Relaxed structures: Fm-3m CaTe(100) on P63/mmc MoTe2(0001)

5 cells of CaTe(100) on 9 of MoTe2(0001), with [001] along [1-100]; the film is strained by +0.4% and −3.4% in the plane and +0.7% along its normal. The learned potential PET-MAD placed the film on the substrate, for up to three pairs of terminations. DFT then relaxed up to 6 Å on each side of the interface, with the rest of the substrate held and the rest of the film rigid, and the same atoms of each slab alone.

The interface (30 Ca, 36 Mo and 102 Te atoms), relaxed in r2SCAN+rVV10:
168
Lattice="0 6.1415 0 -15.9562 -3.0708 0 0 0 57.6" pbc="T T F"
Te -14.188 -2.047 6.58
Te -10.642 -2.047 6.58
Te -12.415 1.024 6.58
Te -8.87 1.024 6.58
Te -5.324 1.024 6.58
Te -1.778 1.024 6.58
Te -7.097 4.094 6.58
Te -3.551 4.094 6.58
Te -0.005 4.094 6.58
Mo -12.417 -1.023 8.369
Mo -8.871 -1.023 8.369
Mo -5.326 -1.023 8.369
Mo -14.19 2.048 8.369
Mo -10.644 2.048 8.369
Mo -7.099 2.048 8.369
Mo -3.553 2.048 8.369
Mo -0.007 2.048 8.369
Mo -1.78 5.119 8.369
Te -14.189 -2.047 10.163
Te -10.643 -2.047 10.163
Te -12.416 1.023 10.163
Te -8.87 1.024 10.163
Te -5.325 1.024 10.163
Te -1.779 1.024 10.163
Te -7.098 4.094 10.163
Te -3.552 4.094 10.163
Te -0.006 4.094 10.163
Te -12.41 -1.024 13.641
Te -8.865 -1.024 13.641
Te -5.319 -1.024 13.641
Te -14.183 2.047 13.641
Te -10.638 2.047 13.641
Te -7.092 2.047 13.641
Te -3.546 2.047 13.641
Te 0 2.047 13.641
Te -1.773 5.118 13.641
Mo -14.183 -2.047 15.436
Mo -10.638 -2.047 15.436
Mo -12.41 1.024 15.436
Mo -8.865 1.024 15.436
Mo -5.319 1.024 15.436
Mo -1.773 1.024 15.436
Mo -7.092 4.094 15.436
Mo -3.546 4.094 15.436
Mo 0 4.094 15.436
Te -12.41 -1.024 17.232
Te -8.865 -1.024 17.232
Te -5.319 -1.024 17.232
Te -14.183 2.047 17.232
Te -10.638 2.047 17.232
Te -7.092 2.047 17.232
Te -3.546 2.047 17.232
Te 0 2.047 17.232
Te -1.773 5.118 17.232
Te -14.183 -2.047 20.761
Te -10.638 -2.047 20.761
Te -12.41 1.024 20.761
Te -8.865 1.024 20.761
Te -5.319 1.024 20.761
Te -1.773 1.024 20.761
Te -7.092 4.094 20.761
Te -3.546 4.094 20.761
Te 0 4.094 20.761
Mo -12.41 -1.024 22.556
Mo -8.865 -1.024 22.556
Mo -5.319 -1.024 22.556
Mo -14.183 2.047 22.556
Mo -10.638 2.047 22.556
Mo -7.092 2.047 22.556
Mo -3.546 2.047 22.556
Mo 0 2.047 22.556
Mo -1.773 5.118 22.556
Te -14.183 -2.047 24.351
Te -10.638 -2.047 24.351
Te -12.41 1.024 24.351
Te -8.865 1.024 24.351
Te -5.319 1.024 24.351
Te -1.773 1.024 24.351
Te -7.092 4.094 24.351
Te -3.546 4.094 24.351
Te 0 4.094 24.351
Te -15.946 -1.03 27.821
Te -12.418 -1.029 27.821
Te -8.857 -1.024 27.818
Te -14.182 2.034 27.828
Te -10.639 2.048 27.819
Te -7.084 2.037 27.825
Te -3.551 2.046 27.819
Te -5.325 5.108 27.825
Te -1.77 5.119 27.82
Mo -14.182 -2.065 29.623
Mo -10.637 -2.037 29.602
Mo -12.405 1.014 29.618
Mo -8.864 1.025 29.609
Mo -5.312 1.008 29.622
Mo -1.771 1.034 29.602
Mo -7.097 4.079 29.622
Mo -3.545 4.095 29.61
Mo -0.004 4.085 29.617
Te -15.953 -1.034 31.41
Te -12.412 -1.036 31.41
Te -8.865 -1.013 31.405
Te -14.182 2.013 31.413
Te -7.086 2.02 31.412
Te -10.634 2.07 31.399
Te -3.544 2.055 31.404
Te -5.322 5.09 31.413
Te -1.773 5.141 31.398
Te -14.198 -2.513 34.992
Te -11.006 0.5 34.976
Te -4.623 0.537 34.987
Te -7.818 3.603 34.986
Te -1.435 3.568 34.975
Ca -7.812 0.531 35.094
Ca -1.431 0.499 35.092
Ca -14.198 0.554 35.095
Ca -11.01 3.572 35.093
Ca -4.629 3.606 35.093
Ca -14.201 -2.539 38.192
Te -14.201 0.532 38.215
Ca -11.01 0.516 38.188
Te -7.819 0.525 38.214
Ca -4.627 0.526 38.191
Te -1.436 0.515 38.213
Te -11.009 3.587 38.214
Ca -7.818 3.596 38.191
Te -4.627 3.597 38.214
Ca -1.436 3.586 38.188
Te -14.205 -2.551 41.389
Ca -14.205 0.52 41.389
Te -11.014 0.519 41.389
Ca -7.823 0.519 41.389
Te -4.631 0.519 41.389
Ca -1.44 0.519 41.389
Ca -11.014 3.59 41.389
Te -7.823 3.59 41.389
Ca -4.631 3.59 41.389
Te -1.44 3.59 41.389
Ca -14.205 -2.551 44.593
Te -14.205 0.52 44.593
Ca -11.014 0.519 44.593
Te -7.823 0.519 44.593
Ca -4.631 0.519 44.593
Te -1.44 0.519 44.593
Te -11.014 3.59 44.593
Ca -7.823 3.59 44.593
Te -4.631 3.59 44.593
Ca -1.44 3.59 44.593
Te -14.196 -2.547 47.758
Ca -14.194 0.522 47.816
Te -11.005 0.524 47.758
Ca -7.812 0.522 47.816
Te -4.623 0.524 47.758
Ca -1.43 0.522 47.816
Ca -11.003 3.593 47.816
Te -7.814 3.595 47.758
Ca -4.621 3.593 47.816
Te -1.432 3.595 47.758
Ca -14.203 -2.548 50.862
Ca -11.012 0.523 50.862
Ca -4.629 0.523 50.862
Ca -7.821 3.594 50.862
Ca -1.438 3.594 50.862
Te -14.205 0.525 51.041
Te -7.823 0.525 51.041
Te -1.44 0.525 51.041
Te -11.014 3.595 51.041
Te -4.631 3.595 51.041

The strained slab of Fm-3m CaTe(100) alone (30 Ca and 30 Te atoms), relaxed in r2SCAN+rVV10:
60
Lattice="0 6.1415 0 -15.9562 -3.0708 0 0 0 30.24" pbc="T T F"
Te -14.206 -2.552 7.072
Te -11.015 0.518 7.073
Te -4.635 0.519 7.07
Te -7.826 3.589 7.072
Te -1.443 3.591 7.073
Ca -14.206 0.518 7.252
Ca -7.821 0.519 7.253
Ca -1.44 0.518 7.251
Ca -11.015 3.587 7.252
Ca -4.634 3.591 7.252
Ca -14.207 -2.555 10.291
Ca -11.016 0.515 10.291
Ca -4.633 0.516 10.291
Ca -7.824 3.586 10.292
Ca -1.442 3.586 10.291
Te -14.208 0.518 10.354
Te -7.824 0.517 10.353
Te -1.442 0.518 10.353
Te -11.016 3.588 10.353
Te -4.634 3.588 10.353
Te -14.211 -2.556 13.519
Ca -14.211 0.515 13.519
Te -11.02 0.515 13.519
Ca -7.828 0.515 13.519
Te -4.637 0.515 13.519
Ca -1.446 0.515 13.519
Ca -11.02 3.586 13.519
Te -7.828 3.586 13.519
Ca -4.637 3.586 13.519
Te -1.446 3.586 13.519
Ca -14.211 -2.556 16.722
Te -14.211 0.515 16.722
Ca -11.02 0.515 16.722
Te -7.828 0.515 16.722
Ca -4.637 0.515 16.722
Te -1.446 0.515 16.722
Te -11.02 3.586 16.722
Ca -7.828 3.586 16.722
Te -4.637 3.586 16.722
Ca -1.446 3.586 16.722
Te -14.202 -2.551 19.887
Ca -14.2 0.518 19.945
Te -11.011 0.519 19.887
Ca -7.818 0.518 19.945
Te -4.629 0.519 19.887
Ca -1.435 0.518 19.945
Ca -11.009 3.588 19.945
Te -7.82 3.59 19.887
Ca -4.627 3.588 19.945
Te -1.437 3.59 19.887
Ca -14.209 -2.552 22.991
Ca -11.018 0.518 22.991
Ca -4.635 0.519 22.991
Ca -7.826 3.589 22.991
Ca -1.444 3.589 22.991
Te -14.211 0.52 23.17
Te -7.828 0.52 23.17
Te -1.446 0.52 23.17
Te -11.02 3.591 23.17
Te -4.637 3.591 23.17
